Relaxed structures: In0.5Ga0.5P/In0.3125Al0.25Ga0.4375As0.1875P0.8125 on GaAs(001)

Each layer is strained to the substrate's lattice, and an alloy is one quasirandom cell.

Bulk In0.3125Al0.25Ga0.4375As0.1875P0.8125, strained in its (001) plane (4 Al, 3 As, 7 Ga, 5 In and 13 P atoms), relaxed in r2SCAN+rVV10:
32
Lattice="7.9917 0 0 0 7.9917 0 0 0 11.1668" pbc="T T T"
In 4.05 7.956 0.629
Ga 7.931 7.964 0.638
In 4.02 4.019 0.68
Al 7.965 4.01 0.686
As 1.911 0.087 2.08
P 1.905 3.903 2.082
P 6.089 4.118 2.112
P 6.084 7.875 2.109
Al 2.012 2.038 3.539
In 5.992 2.004 3.495
Ga 6.03 5.992 3.535
In 1.978 5.958 3.572
P 4.122 5.987 4.949
As 0.085 2.014 5.023
P 3.922 2.016 4.972
P 7.875 5.982 4.993
Al 4.025 4.018 6.313
Ga 7.927 7.935 6.309
Ga 4.057 7.981 6.273
Al 7.965 4.057 6.357
P 1.995 4.112 7.595
As 1.992 7.887 7.606
P 6 0.006 7.687
P 6.001 3.988 7.683
Ga 6.027 2.004 9.021
Ga 6.011 5.984 9.017
In 1.951 2.041 9.058
Ga 1.969 5.953 9.059
P 3.994 5.973 10.271
P 4.111 2.008 10.356
P 7.985 5.975 10.437
P 7.861 2.006 10.531

A superlattice of the two layers (6 Al, 5 As, 21 Ga, 21 In and 43 P atoms), relaxed in r2SCAN:
96
Lattice="7.9917 0 0 0 7.9917 0 0 0 33.7487" pbc="T T T"
Ga 4.017 4.018 0.636
Ga 4.012 7.974 0.645
Ga 7.957 4.06 0.734
In 7.973 7.943 0.778
P 2.016 4.038 1.936
P 5.961 4.07 2.034
P 5.846 7.914 2.14
P 2.143 7.978 2.065
In 5.947 2.031 3.538
In 2.053 2.053 3.496
Ga 5.931 5.956 3.475
In 2.053 5.962 3.551
P 7.864 5.994 4.835
P 0.015 1.993 4.967
P 4.123 5.889 4.993
P 3.989 2.113 5.109
Ga 4.04 4.037 6.448
In 7.955 4.035 6.429
In 7.947 7.947 6.437
In 4.033 7.962 6.447
P 2.109 4.107 7.79
P 5.887 3.999 7.908
P 1.996 7.879 7.913
P 5.989 0.007 8.03
Ga 2.046 5.952 9.247
In 2.046 2.034 9.255
Ga 5.95 2.04 9.273
Ga 5.956 5.96 9.26
P 0.006 5.878 10.478
P 7.887 2.117 10.588
P 4.001 5.987 10.636
P 4.108 1.997 10.747
Ga 7.961 4.036 11.936
In 7.961 7.958 11.907
Ga 4.029 4.029 12.007
Ga 4.043 7.95 12.014
P 1.967 3.989 13.218
P 2.068 0.011 13.291
P 6.03 4.115 13.328
P 5.945 7.87 13.421
In 1.956 2.018 14.801
In 6.026 2.025 14.759
In 1.959 5.978 14.763
Ga 6.03 5.962 14.814
P 4.077 5.952 16.112
P 4.011 2.021 16.221
P 7.915 5.976 16.297
P 7.96 2.003 16.387
In 4.051 7.948 17.621
Ga 7.934 7.966 17.65
In 4.004 4.024 17.704
Al 7.978 4.007 17.69
As 1.917 0.068 19.083
P 1.898 3.92 19.102
P 6.092 4.102 19.103
P 6.081 7.889 19.106
Al 2.013 2.032 20.524
In 5.992 2.005 20.498
Ga 6.034 5.989 20.511
In 1.979 5.961 20.591
P 4.133 5.984 21.936
As 0.091 2.013 22.009
P 3.917 2.015 21.959
P 7.866 5.981 21.981
Al 4.025 4.016 23.292
Al 7.964 4.055 23.336
Ga 7.925 7.934 23.288
Ga 4.059 7.979 23.25
P 1.994 4.112 24.566
As 1.992 7.885 24.573
P 6.001 0.007 24.657
P 6 3.986 24.656
In 1.95 2.039 26.022
Ga 6.027 2.001 25.982
Ga 1.969 5.954 26.02
Ga 6.013 5.987 25.979
P 3.994 5.982 27.224
P 4.112 1.997 27.309
P 7.986 5.975 27.395
P 7.857 2.004 27.488
In 4.025 4.018 28.772
Al 7.959 4.009 28.8
In 4.046 7.955 28.76
Ga 7.929 7.963 28.757
As 1.901 0.098 30.203
P 1.916 3.894 30.16
P 6.077 4.12 30.214
P 6.088 7.864 30.229
In 5.981 2.004 31.585
Al 2.021 2.061 31.646
In 1.98 5.939 31.642
Ga 6.019 5.98 31.653
P 4.093 5.995 33.044
P 3.93 2.003 33.071
As 0.077 2.093 33.088
P 7.896 5.91 33.062
